Relaxed structures from a DFT study of Sb substituting for Si at the Σ9 (221)[1-10] symmetric tilt grain boundary in fluorite CoSi2

They can include metastable forms and reference structures, such as a clean host or a free molecule. Learned potentials proposed many of the starting structures, and made any amorphous part.

A periodic cell (Co84SbSi167), relaxed in r2SCAN with the first 42 atoms held:
252
Lattice="11.276 0 0 0 11.276 0 0 0 24.9794" pbc="T T T"
Si 0.94 6.16 0.242
Si 4.698 6.16 0.242
Si 8.457 6.16 0.242
Co 2.819 4.987 0.597
Co 6.578 4.987 0.597
Co 10.336 4.987 0.597
Si 0.94 3.656 0.816
Si 4.698 3.656 0.816
Si 8.457 3.656 0.816
Si 2.819 9.243 1.074
Si 6.578 9.243 1.074
Si 10.336 9.243 1.074
Co 0.94 8.095 1.354
Co 4.698 8.095 1.354
Co 8.457 8.095 1.354
Si 2.819 6.859 1.876
Si 6.578 6.859 1.876
Si 10.336 6.859 1.876
Si 0.94 1.265 1.994
Si 4.698 1.265 1.994
Si 8.457 1.265 1.994
Si 0.94 6.903 22.986
Si 4.698 6.903 22.986
Si 8.457 6.903 22.986
Si 2.819 1.221 23.104
Si 6.578 1.221 23.104
Si 10.336 1.221 23.104
Co 0.94 2.457 23.626
Co 4.698 2.457 23.626
Co 8.457 2.457 23.626
Si 2.819 3.605 23.905
Si 6.578 3.605 23.905
Si 10.336 3.605 23.905
Si 0.94 9.294 24.164
Si 4.698 9.294 24.164
Si 8.457 9.294 24.164
Co 2.819 10.625 24.382
Co 6.578 10.625 24.382
Co 10.336 10.625 24.382
Si 0.94 0.522 24.738
Si 4.698 0.522 24.738
Si 8.457 0.522 24.738
Co 2.82 0.003 2.099
Co 6.578 0.003 2.102
Co 10.337 0.003 2.099
Si 2.82 4.383 2.746
Si 6.577 4.384 2.747
Si 10.336 4.383 2.746
Si 0.94 9.983 2.71
Si 4.699 9.983 2.712
Si 8.458 9.983 2.712
Co 0.94 3.136 3.105
Co 4.7 3.136 3.107
Co 8.456 3.136 3.107
Si 2.82 1.873 3.566
Si 6.579 1.871 3.571
Si 10.337 1.873 3.566
Si 0.94 7.495 3.609
Si 4.698 7.499 3.611
Si 8.457 7.499 3.612
Co 2.82 6.266 4.068
Co 6.578 6.269 4.069
Co 10.336 6.266 4.068
Si 2.821 10.659 4.404
Si 6.58 10.661 4.404
Si 10.339 10.659 4.404
Si 0.94 5.004 4.492
Si 4.7 5.004 4.492
Si 8.456 5.005 4.492
Co 0.943 9.406 4.872
Co 4.702 9.411 4.878
Co 8.459 9.411 4.878
Si 0.944 2.525 5.35
Si 4.705 2.527 5.352
Si 8.458 2.528 5.352
Si 2.825 8.15 5.381
Si 6.581 8.152 5.384
Si 10.336 8.15 5.381
Co 2.824 1.26 5.751
Co 6.582 1.257 5.761
Co 10.34 1.26 5.751
Si 0.945 11.272 6.206
Si 4.714 11.273 6.209
Si 8.452 11.273 6.21
Si 2.828 5.633 6.258
Si 6.582 5.642 6.261
Si 10.336 5.633 6.259
Co 0.945 4.382 6.713
Co 4.71 4.386 6.714
Co 8.455 4.386 6.714
Si 2.834 3.121 7.118
Si 6.583 3.113 7.126
Si 10.332 3.122 7.118
Si 0.946 8.736 7.077
Si 4.707 8.761 7.093
Si 8.46 8.761 7.093
Co 2.833 7.495 7.598
Co 6.584 7.505 7.602
Co 10.334 7.496 7.598
Si 2.888 0.609 7.927
Si 10.284 0.609 7.927
Si 6.586 0.636 7.986
Si 0.946 6.272 8.059
Si 4.711 6.255 8.073
Si 8.458 6.255 8.073
Co 0.949 10.576 8.381
Co 4.715 10.638 8.417
Co 8.458 10.637 8.418
Si 4.732 3.794 8.906
Si 8.44 3.794 8.906
Si 0.947 3.86 8.893
Si 2.84 9.397 8.876
Si 6.587 9.408 8.88
Si 10.334 9.397 8.876
Co 6.587 2.506 9.377
Co 2.902 2.553 9.365
Co 10.272 2.553 9.366
Si 4.726 1.25 9.737
Si 8.448 1.25 9.737
Sb 0.949 1.256 9.785
Si 2.836 6.928 9.77
Si 6.587 6.945 9.773
Si 10.336 6.928 9.77
Co 0.947 5.644 10.372
Co 8.45 5.65 10.385
Co 4.721 5.65 10.385
Si 2.841 4.403 10.503
Si 6.586 4.373 10.502
Si 10.331 4.402 10.503
Si 4.713 10.052 10.618
Si 8.464 10.052 10.618
Si 0.951 9.965 10.656
Co 2.841 8.805 11.141
Co 6.589 8.824 11.148
Co 10.337 8.804 11.141
Si 0.952 7.646 11.431
Si 4.72 7.669 11.428
Si 8.458 7.669 11.428
Si 6.588 1.995 11.682
Si 2.871 2.009 11.767
Si 10.305 2.008 11.766
Co 4.718 0.659 11.89
Co 8.458 0.659 11.89
Co 0.95 0.57 12.042
Si 2.877 10.729 12.274
Si 10.3 10.729 12.274
Si 6.588 10.758 12.258
Si 6.598 5.109 12.738
Si 2.842 5.102 12.754
Si 10.354 5.102 12.754
Co 0.959 6.271 13.102
Co 4.718 6.283 13.097
Co 8.476 6.282 13.097
Si 2.834 7.612 13.316
Si 6.595 7.613 13.314
Si 10.355 7.612 13.316
Si 0.957 2.023 13.635
Si 4.722 2.026 13.585
Si 8.466 2.026 13.586
Co 2.838 3.176 13.88
Co 6.594 3.18 13.861
Co 10.35 3.175 13.879
Si 0.955 4.411 14.389
Si 4.716 4.413 14.381
Si 8.47 4.413 14.381
Si 2.823 10.011 14.512
Si 6.593 9.999 14.487
Si 10.362 10.012 14.512
Co 4.714 11.263 14.592
Co 8.47 11.263 14.593
Co 0.954 11.273 14.683
Si 2.841 1.284 15.239
Si 6.591 1.282 15.216
Si 10.341 1.284 15.239
Si 4.713 6.888 15.247
Si 8.472 6.888 15.246
Si 0.955 6.884 15.251
Co 2.832 8.131 15.61
Co 6.592 8.133 15.607
Co 10.351 8.131 15.61
Si 2.835 3.777 16.133
Si 6.591 3.775 16.119
Si 10.348 3.777 16.133
Si 0.953 9.391 16.095
Si 4.71 9.397 16.071
Si 8.471 9.397 16.071
Co 0.952 5.006 16.583
Co 4.714 5.008 16.576
Co 8.467 5.008 16.576
Si 0.951 0.614 16.945
Si 4.712 0.608 16.912
Si 8.466 0.608 16.913
Si 2.832 6.269 17.005
Si 6.59 6.272 17.002
Si 10.347 6.269 17.005
Co 2.838 1.863 17.399
Co 6.588 1.858 17.381
Co 10.338 1.863 17.399
Si 0.949 3.117 17.892
Si 4.713 3.123 17.891
Si 8.461 3.123 17.891
Si 2.828 8.746 17.857
Si 6.587 8.746 17.852
Si 10.346 8.746 17.857
Co 0.948 10.008 18.279
Co 4.708 10.012 18.258
Co 8.464 10.012 18.258
Si 2.828 11.263 18.723
Si 6.585 11.266 18.719
Si 10.342 11.263 18.723
Si 0.948 5.641 18.773
Si 4.707 5.642 18.768
Si 8.464 5.642 18.768
Co 2.827 6.893 19.226
Co 6.585 6.896 19.224
Co 10.342 6.894 19.226
Si 2.827 2.516 19.608
Si 6.583 2.512 19.597
Si 10.34 2.516 19.608
Si 0.945 8.155 19.636
Si 4.705 8.161 19.629
Si 8.462 8.161 19.629
Co 0.945 3.772 20.105
Co 4.706 3.774 20.104
Co 8.459 3.774 20.104
Si 0.943 10.64 20.491
Si 4.702 10.639 20.481
Si 8.46 10.639 20.481
Si 2.824 5.022 20.575
Si 6.581 5.025 20.576
Si 10.339 5.022 20.575
Co 2.823 0.626 20.913
Co 6.58 0.626 20.909
Co 10.338 0.626 20.913
Si 0.941 1.857 21.369
Si 4.701 1.858 21.368
Si 8.457 1.858 21.368
Si 2.822 7.509 21.41
Si 6.58 7.51 21.41
Si 10.339 7.509 21.41
Co 0.941 8.773 21.876
Co 4.7 8.774 21.872
Co 8.458 8.774 21.872
Si 2.82 10.019 22.236
Si 6.578 10.02 22.234
Si 10.336 10.018 22.236
Si 0.942 4.346 22.269
Si 4.701 4.346 22.269
Si 8.458 4.346 22.269
Co 2.82 5.641 22.879
Co 6.578 5.642 22.881
Co 10.337 5.641 22.879

A periodic cell (Co84SbSi167), relaxed in r2SCAN with the first 42 atoms held:
252
Lattice="11.276 0 0 0 11.276 0 0 0 24.9794" pbc="T T T"
Si 0.94 6.16 0.242
Si 4.698 6.16 0.242
Si 8.457 6.16 0.242
Co 2.819 4.987 0.597
Co 6.578 4.987 0.597
Co 10.336 4.987 0.597
Si 0.94 3.656 0.816
Si 4.698 3.656 0.816
Si 8.457 3.656 0.816
Si 2.819 9.243 1.074
Si 6.578 9.243 1.074
Si 10.336 9.243 1.074
Co 0.94 8.095 1.354
Co 4.698 8.095 1.354
Co 8.457 8.095 1.354
Si 2.819 6.859 1.876
Si 6.578 6.859 1.876
Si 10.336 6.859 1.876
Si 0.94 1.265 1.994
Si 4.698 1.265 1.994
Si 8.457 1.265 1.994
Si 0.94 6.903 22.986
Si 4.698 6.903 22.986
Si 8.457 6.903 22.986
Si 2.819 1.221 23.104
Si 6.578 1.221 23.104
Si 10.336 1.221 23.104
Co 0.94 2.457 23.626
Co 4.698 2.457 23.626
Co 8.457 2.457 23.626
Si 2.819 3.605 23.905
Si 6.578 3.605 23.905
Si 10.336 3.605 23.905
Si 0.94 9.294 24.164
Si 4.698 9.294 24.164
Si 8.457 9.294 24.164
Co 2.819 10.625 24.382
Co 6.578 10.625 24.382
Co 10.336 10.625 24.382
Si 0.94 0.522 24.738
Si 4.698 0.522 24.738
Si 8.457 0.522 24.738
Co 2.82 0.003 2.102
Co 6.58 0.005 2.098
Co 10.336 0.005 2.098
Si 2.82 4.378 2.744
Si 6.578 4.382 2.746
Si 10.337 4.382 2.747
Si 0.939 9.985 2.709
Si 4.701 9.985 2.709
Si 8.458 9.983 2.712
Co 0.94 3.134 3.11
Co 4.699 3.134 3.11
Co 8.458 3.135 3.108
Si 2.82 1.87 3.574
Si 6.58 1.87 3.571
Si 10.337 1.87 3.571
Si 0.94 7.497 3.611
Si 4.701 7.497 3.611
Si 8.458 7.496 3.611
Co 2.82 6.26 4.063
Co 6.579 6.264 4.071
Co 10.338 6.265 4.071
Si 2.822 10.66 4.406
Si 6.584 10.661 4.403
Si 10.336 10.661 4.403
Si 0.941 4.998 4.5
Si 4.701 4.998 4.5
Si 8.459 4.999 4.492
Co 0.938 9.414 4.873
Co 4.708 9.414 4.873
Co 8.461 9.408 4.878
Si 0.945 2.516 5.355
Si 4.704 2.516 5.354
Si 8.462 2.52 5.353
Si 6.584 8.149 5.384
Si 10.338 8.15 5.384
Si 2.823 8.162 5.351
Co 2.825 1.252 5.762
Co 6.585 1.253 5.756
Co 10.34 1.253 5.757
Si 0.943 0.001 6.217
Si 4.707 0.001 6.217
Si 2.825 5.616 6.244
Si 8.463 11.274 6.216
Si 6.596 5.626 6.255
Si 10.33 5.626 6.255
Co 0.945 4.363 6.729
Co 4.705 4.363 6.73
Co 8.463 4.373 6.719
Si 2.826 3.105 7.136
Si 6.585 3.102 7.129
Si 10.342 3.102 7.129
Si 0.938 8.773 7.082
Si 4.716 8.773 7.083
Si 8.465 8.764 7.095
Co 2.827 7.518 7.522
Co 6.592 7.503 7.607
Co 10.337 7.503 7.607
Si 2.829 0.641 7.984
Si 6.591 0.628 7.98
Si 10.344 0.628 7.98
Si 0.881 6.231 7.994
Si 4.775 6.231 7.995
Si 8.466 6.245 8.081
Co 0.944 10.646 8.417
Co 4.716 10.646 8.417
Co 8.468 10.644 8.409
Si 2.83 9.486 8.849
Si 0.945 3.767 8.937
Si 4.713 3.767 8.937
Si 8.467 3.755 8.898
Si 6.593 9.414 8.875
Si 10.343 9.414 8.875
Co 2.83 2.494 9.38
Co 6.593 2.485 9.371
Co 10.342 2.485 9.371
Si 0.947 1.249 9.743
Si 4.714 1.249 9.743
Si 8.468 1.241 9.739
Sb 2.83 6.891 9.806
Si 6.59 6.93 9.783
Si 10.346 6.93 9.782
Co 8.467 5.627 10.382
Si 6.629 4.331 10.504
Si 10.306 4.331 10.504
Co 0.867 5.58 10.485
Co 4.791 5.58 10.484
Si 2.829 4.269 10.615
Si 0.949 10.065 10.623
Si 4.715 10.065 10.623
Si 8.47 10.065 10.61
Co 6.606 8.832 11.133
Co 10.335 8.833 11.133
Co 2.833 8.87 11.219
Si 8.471 7.666 11.413
Si 0.895 7.716 11.526
Si 4.77 7.715 11.525
Si 2.831 1.956 11.694
Si 6.595 1.98 11.68
Si 10.343 1.981 11.68
Co 0.945 0.658 11.9
Co 4.718 0.658 11.9
Co 8.47 0.653 11.898
Si 2.832 10.785 12.292
Si 6.595 10.757 12.259
Si 10.345 10.757 12.259
Si 6.574 5.122 12.725
Si 10.379 5.122 12.724
Si 2.839 5.124 12.79
Co 0.962 6.294 13.133
Co 4.713 6.294 13.134
Co 8.475 6.278 13.08
Si 2.836 7.632 13.349
Si 6.616 7.615 13.332
Si 10.331 7.615 13.332
Si 0.955 2.035 13.575
Si 4.717 2.034 13.575
Si 8.474 2.034 13.57
Co 6.595 3.186 13.845
Co 10.351 3.186 13.845
Co 2.835 3.175 13.868
Si 0.952 4.411 14.389
Si 4.717 4.411 14.389
Si 8.472 4.417 14.369
Si 2.833 10.007 14.513
Si 6.593 10.011 14.493
Si 10.349 10.011 14.493
Co 8.47 0 14.601
Co 0.956 11.271 14.598
Co 4.709 11.271 14.598
Si 2.832 1.292 15.221
Si 6.591 1.295 15.211
Si 10.349 1.295 15.211
Si 8.472 6.888 15.239
Si 0.955 6.893 15.274
Si 4.713 6.893 15.275
Co 2.833 8.143 15.633
Co 6.596 8.142 15.613
Co 10.345 8.142 15.613
Si 2.833 3.777 16.125
Si 6.593 3.777 16.11
Si 10.348 3.777 16.11
Si 0.947 9.406 16.079
Si 4.715 9.406 16.079
Si 8.469 9.409 16.074
Co 0.951 5.005 16.583
Co 4.713 5.005 16.583
Co 8.47 5.009 16.567
Si 0.95 0.613 16.909
Si 4.711 0.613 16.91
Si 8.468 0.615 16.908
Si 2.831 6.269 17.011
Si 6.593 6.272 17.002
Si 10.345 6.272 17.002
Co 2.829 1.86 17.385
Co 6.588 1.864 17.378
Co 10.346 1.864 17.378
Si 0.949 3.119 17.89
Si 4.708 3.119 17.89
Si 8.466 3.124 17.883
Si 2.828 8.753 17.868
Si 6.589 8.751 17.857
Si 10.344 8.751 17.857
Co 0.945 10.019 18.264
Co 4.709 10.019 18.264
Co 8.465 10.019 18.261
Si 2.826 11.269 18.719
Si 6.586 11.273 18.718
Si 10.342 11.273 18.717
Si 0.947 5.643 18.772
Si 4.707 5.643 18.773
Si 8.465 5.642 18.763
Co 2.826 6.896 19.229
Co 6.586 6.896 19.223
Co 10.342 6.896 19.223
Si 2.825 2.513 19.599
Si 6.584 2.514 19.595
Si 10.342 2.514 19.595
Si 0.944 8.163 19.63
Si 4.705 8.163 19.63
Si 8.463 8.164 19.628
Co 0.944 3.772 20.102
Co 4.704 3.772 20.102
Co 8.462 3.773 20.098
Si 0.942 10.641 20.484
Si 4.703 10.642 20.484
Si 8.46 10.642 20.483
Si 2.823 5.022 20.576
Si 6.582 5.023 20.573
Si 10.34 5.023 20.573
Co 2.822 0.627 20.912
Co 6.581 0.629 20.91
Co 10.338 0.629 20.91
Si 0.941 1.858 21.368
Si 4.7 1.858 21.368
Si 8.459 1.86 21.366
Si 2.821 7.511 21.412
Si 6.58 7.51 21.409
Si 10.338 7.51 21.409
Co 0.94 8.774 21.873
Co 4.7 8.774 21.873
Co 8.459 8.774 21.872
Si 2.82 10.02 22.235
Si 6.579 10.021 22.234
Si 10.337 10.021 22.234
Si 0.941 4.345 22.267
Si 4.7 4.345 22.267
Si 8.459 4.345 22.265
Co 2.82 5.641 22.879
Co 6.579 5.641 22.876
Co 10.337 5.641 22.876

A periodic cell (Co84SbSi167), relaxed in r2SCAN with the first 42 atoms held:
252
Lattice="11.276 0 0 0 11.276 0 0 0 24.9794" pbc="T T T"
Si 0.94 6.16 0.242
Si 4.698 6.16 0.242
Si 8.457 6.16 0.242
Co 2.819 4.987 0.597
Co 6.578 4.987 0.597
Co 10.336 4.987 0.597
Si 0.94 3.656 0.816
Si 4.698 3.656 0.816
Si 8.457 3.656 0.816
Si 2.819 9.243 1.074
Si 6.578 9.243 1.074
Si 10.336 9.243 1.074
Co 0.94 8.095 1.354
Co 4.698 8.095 1.354
Co 8.457 8.095 1.354
Si 2.819 6.859 1.876
Si 6.578 6.859 1.876
Si 10.336 6.859 1.876
Si 0.94 1.265 1.994
Si 4.698 1.265 1.994
Si 8.457 1.265 1.994
Si 0.94 6.903 22.986
Si 4.698 6.903 22.986
Si 8.457 6.903 22.986
Si 2.819 1.221 23.104
Si 6.578 1.221 23.104
Si 10.336 1.221 23.104
Co 0.94 2.457 23.626
Co 4.698 2.457 23.626
Co 8.457 2.457 23.626
Si 2.819 3.605 23.905
Si 6.578 3.605 23.905
Si 10.336 3.605 23.905
Si 0.94 9.294 24.164
Si 4.698 9.294 24.164
Si 8.457 9.294 24.164
Co 2.819 10.625 24.382
Co 6.578 10.625 24.382
Co 10.336 10.625 24.382
Si 0.94 0.522 24.738
Si 4.698 0.522 24.738
Si 8.457 0.522 24.738
Co 2.82 0.002 2.103
Co 6.579 0.001 2.105
Co 10.337 0.002 2.103
Si 2.821 4.382 2.746
Si 6.578 4.381 2.746
Si 10.335 4.381 2.746
Si 0.94 9.982 2.715
Si 4.699 9.982 2.715
Si 8.458 9.982 2.715
Co 0.94 3.132 3.103
Co 4.7 3.134 3.11
Co 8.457 3.134 3.11
Si 2.821 1.867 3.571
Si 6.579 1.866 3.571
Si 10.337 1.867 3.571
Si 0.94 7.497 3.61
Si 4.702 7.499 3.611
Si 8.455 7.499 3.611
Co 2.825 6.27 4.065
Co 6.579 6.264 4.069
Co 10.332 6.27 4.065
Si 2.821 10.653 4.406
Si 6.581 10.656 4.41
Si 10.34 10.653 4.406
Si 0.941 5.01 4.466
Si 4.702 5.002 4.495
Si 8.456 5.002 4.495
Co 0.943 9.404 4.881
Co 4.701 9.407 4.881
Co 8.461 9.407 4.881
Si 0.944 2.513 5.34
Si 4.713 2.515 5.346
Si 8.451 2.514 5.346
Si 2.825 8.148 5.388
Si 6.581 8.149 5.382
Si 10.338 8.148 5.388
Co 2.825 1.243 5.76
Co 6.583 1.25 5.763
Co 10.341 1.243 5.76
Si 2.839 5.638 6.25
Si 10.327 5.638 6.25
Si 0.945 11.273 6.22
Si 4.706 11.269 6.223
Si 8.46 11.269 6.223
Si 6.583 5.633 6.263
Co 0.945 4.397 6.646
Co 4.71 4.377 6.721
Co 8.456 4.377 6.721
Si 2.886 3.085 7.081
Si 6.584 3.103 7.135
Si 10.283 3.085 7.082
Si 0.947 8.774 7.092
Si 4.705 8.757 7.097
Si 8.464 8.757 7.097
Co 2.831 7.495 7.613
Co 6.585 7.503 7.593
Co 10.339 7.495 7.613
Si 2.839 0.62 7.993
Si 6.588 0.624 7.986
Si 10.336 0.62 7.993
Si 0.948 6.345 8.018
Si 4.712 6.249 8.073
Si 8.46 6.249 8.073
Co 0.95 10.637 8.416
Co 4.713 10.633 8.418
Co 8.463 10.633 8.418
Si 4.724 3.762 8.912
Si 8.449 3.762 8.912
Si 2.833 9.405 8.877
Si 6.588 9.402 8.876
Si 10.344 9.405 8.876
Sb 0.949 3.787 8.954
Co 2.9 2.454 9.427
Co 6.588 2.488 9.386
Co 10.275 2.454 9.427
Si 0.951 1.165 9.784
Si 4.742 1.215 9.763
Si 8.435 1.215 9.763
Si 2.818 6.905 9.791
Si 6.588 6.94 9.761
Si 10.357 6.905 9.791
Co 4.734 5.643 10.362
Co 8.439 5.642 10.363
Si 6.587 4.358 10.501
Co 0.948 5.645 10.548
Si 2.951 4.334 10.638
Si 10.223 4.335 10.638
Si 0.952 10.034 10.622
Si 4.714 10.04 10.617
Si 8.466 10.04 10.617
Co 2.835 8.811 11.127
Co 6.591 8.81 11.14
Co 10.347 8.81 11.127
Si 4.713 7.662 11.411
Si 8.469 7.662 11.411
Si 0.953 7.691 11.462
Si 2.84 1.938 11.712
Si 10.339 1.938 11.712
Si 6.59 1.96 11.682
Co 0.952 0.622 11.93
Co 4.717 0.62 11.919
Co 8.463 0.62 11.919
Si 2.838 10.721 12.27
Si 6.59 10.729 12.266
Si 10.342 10.721 12.27
Si 6.598 5.123 12.733
Si 2.792 5.154 12.806
Si 10.405 5.154 12.804
Co 4.711 6.29 13.093
Co 8.483 6.29 13.092
Co 0.959 6.348 13.166
Si 6.595 7.621 13.31
Si 2.855 7.658 13.317
Si 10.335 7.658 13.318
Si 0.957 2.036 13.579
Si 4.714 2.029 13.573
Si 8.476 2.029 13.573
Co 6.595 3.182 13.839
Co 2.836 3.186 13.859
Co 10.354 3.186 13.858
Si 0.956 4.423 14.396
Si 4.719 4.418 14.372
Si 8.469 4.418 14.372
Si 2.836 10.024 14.517
Si 6.593 10.016 14.505
Si 10.35 10.024 14.517
Co 0.955 0.005 14.622
Co 4.716 0.002 14.619
Co 8.469 0.003 14.62
Si 2.835 1.299 15.223
Si 6.592 1.299 15.217
Si 10.349 1.299 15.222
Si 4.715 6.895 15.245
Si 8.472 6.896 15.244
Si 0.955 6.906 15.305
Co 2.841 8.147 15.623
Co 6.592 8.138 15.607
Co 10.344 8.147 15.623
Si 2.835 3.78 16.122
Si 6.592 3.779 16.106
Si 10.349 3.78 16.122
Si 0.953 9.409 16.083
Si 4.717 9.407 16.081
Si 8.465 9.407 16.081
Co 0.953 5.006 16.59
Co 4.713 5.011 16.568
Co 8.469 5.011 16.568
Si 0.952 0.619 16.92
Si 4.712 0.618 16.918
Si 8.467 0.618 16.918
Si 2.836 6.273 17.008
Si 6.59 6.274 16.999
Si 10.344 6.273 17.008
Co 2.831 1.867 17.388
Co 6.588 1.872 17.383
Co 10.346 1.867 17.388
Si 0.95 3.121 17.895
Si 4.709 3.128 17.887
Si 8.466 3.128 17.887
Si 2.831 8.755 17.865
Si 6.588 8.751 17.855
Si 10.345 8.755 17.865
Co 0.949 10.019 18.267
Co 4.71 10.019 18.266
Co 8.463 10.02 18.266
Si 6.586 0 18.718
Si 2.828 11.272 18.72
Si 10.343 11.272 18.72
Si 0.948 5.645 18.777
Si 4.707 5.644 18.764
Si 8.465 5.644 18.764
Co 2.828 6.898 19.226
Co 6.585 6.897 19.221
Co 10.343 6.898 19.226
Si 2.826 2.517 19.602
Si 6.584 2.517 19.599
Si 10.342 2.517 19.602
Si 0.946 8.164 19.632
Si 4.706 8.164 19.631
Si 8.462 8.164 19.631
Co 0.945 3.774 20.107
Co 4.704 3.776 20.102
Co 8.462 3.776 20.102
Si 0.943 10.642 20.486
Si 4.703 10.643 20.485
Si 8.46 10.643 20.485
Si 2.824 5.025 20.575
Si 6.582 5.026 20.574
Si 10.34 5.025 20.575
Co 2.823 0.629 20.912
Co 6.581 0.631 20.91
Co 10.339 0.629 20.912
Si 0.942 1.859 21.369
Si 4.7 1.861 21.367
Si 8.459 1.861 21.367
Si 2.822 7.511 21.411
Si 6.58 7.51 21.409
Si 10.339 7.511 21.412
Co 0.942 8.775 21.874
Co 4.701 8.775 21.874
Co 8.458 8.775 21.873
Si 2.82 10.021 22.234
Si 6.579 10.022 22.234
Si 10.337 10.021 22.234
Si 0.941 4.347 22.27
Si 4.701 4.346 22.267
Si 8.459 4.346 22.267
Co 2.82 5.642 22.88
Co 6.579 5.642 22.879
Co 10.337 5.642 22.88
